Relaxed surfaces of HfCoAs (Pnma)

Miller indices refer to the conventional cell with roughly a = 6.4 Å, b = 3.8 Å, c = 7.2 Å. A slab's termination, or an adsorbate's site, needn't be the most stable one. Unless it was free, the lattice is the bulk crystal's, which may come from another functional.

A (210) slab with H added as an adsorbate (As16Co16HHf16), relaxed in r2SCAN with the first 24 atoms held:
49
Lattice="7.1953 0 0 0 9.9503 0 0 0 23.7668" pbc="T T F"
As 2.691 2.649 6.166
As 0.907 7.624 6.166
Hf 2.133 0.074 6.61
Hf 1.464 5.049 6.61
As 6.218 4.066 6.879
As 4.575 9.041 6.879
Co 0.429 2.26 7.242
Co 3.168 7.235 7.242
Co 3.998 4.359 7.303
Co 6.795 9.334 7.303
Hf 5.057 1.69 7.5
Hf 5.736 6.665 7.5
As 0.828 0.509 8.869
Hf 2.261 2.788 8.936
Co 0.403 4.706 8.942
As 2.77 5.484 8.869
Hf 1.337 7.764 8.936
Co 3.195 9.681 8.942
Co 6.656 2.262 9.642
Co 4.137 7.237 9.642
Hf 5.032 4.228 9.735
Hf 5.761 9.203 9.735
As 4.362 1.534 10.107
As 6.431 6.509 10.107
As 0.771 3.429 11.171
As 2.827 8.401 11.156
Hf 1.436 0.743 11.52
Hf 2.169 5.712 11.527
Co 3.073 2.72 11.641
Co 0.538 7.686 11.633
Co 4.009 0.259 12.288
Hf 5.856 2.182 12.329
Co 6.794 5.243 12.319
Hf 4.928 7.164 12.334
As 4.451 4.483 12.381
As 6.372 9.448 12.39
Hf 1.428 3.312 13.796
Hf 2.158 8.263 13.757
Co 0.395 0.625 13.973
Co 3.205 5.517 14.034
Co 6.755 7.73 14.037
Co 4.003 2.812 14.107
As 2.634 0.922 14.298
As 0.964 5.921 14.348
Hf 5.06 9.884 14.644
Hf 5.737 4.92 14.666
H 3.283 4.067 14.951
As 6.281 2.333 15.101
As 4.499 7.316 15.098

A (210) slab with OH added as an adsorbate (As16Co16HHf16O), relaxed in r2SCAN with the first 24 atoms held:
50
Lattice="7.1953 0 0 0 9.9503 0 0 0 23.7668" pbc="T T F"
As 2.691 2.649 6.166
As 0.907 7.624 6.166
Hf 2.133 0.074 6.61
Hf 1.464 5.049 6.61
As 6.218 4.066 6.879
As 4.575 9.041 6.879
Co 0.429 2.26 7.242
Co 3.168 7.235 7.242
Co 3.998 4.359 7.303
Co 6.795 9.334 7.303
Hf 5.057 1.69 7.5
Hf 5.736 6.665 7.5
As 0.828 0.509 8.869
Hf 2.261 2.788 8.936
Co 0.403 4.706 8.942
As 2.77 5.484 8.869
Hf 1.337 7.764 8.936
Co 3.195 9.681 8.942
Co 6.656 2.262 9.642
Co 4.137 7.237 9.642
Hf 5.032 4.228 9.735
Hf 5.761 9.203 9.735
As 4.362 1.534 10.107
As 6.431 6.509 10.107
As 2.808 8.373 11.131
As 0.783 3.407 11.22
Hf 1.423 0.729 11.466
Hf 2.164 5.703 11.525
Co 0.524 7.702 11.635
Co 3.101 2.676 11.735
Co 4.075 0.173 12.137
Co 6.795 5.224 12.318
Hf 4.95 7.208 12.325
Hf 5.819 2.206 12.387
As 4.44 4.505 12.402
As 6.396 9.486 12.39
Hf 2.172 8.34 13.733
As 2.753 1.013 13.943
Co 3.227 5.752 13.906
Co 0.409 0.712 13.979
Hf 1.397 3.371 14.025
Co 6.763 7.824 14.066
Co 3.972 3.089 14.243
As 0.979 6.015 14.304
Hf 5.085 9.935 14.645
Hf 5.762 5.028 14.662
As 4.507 7.389 15.129
As 6.226 2.392 15.163
O 2.582 3.335 15.722
H 2.683 4.136 16.243
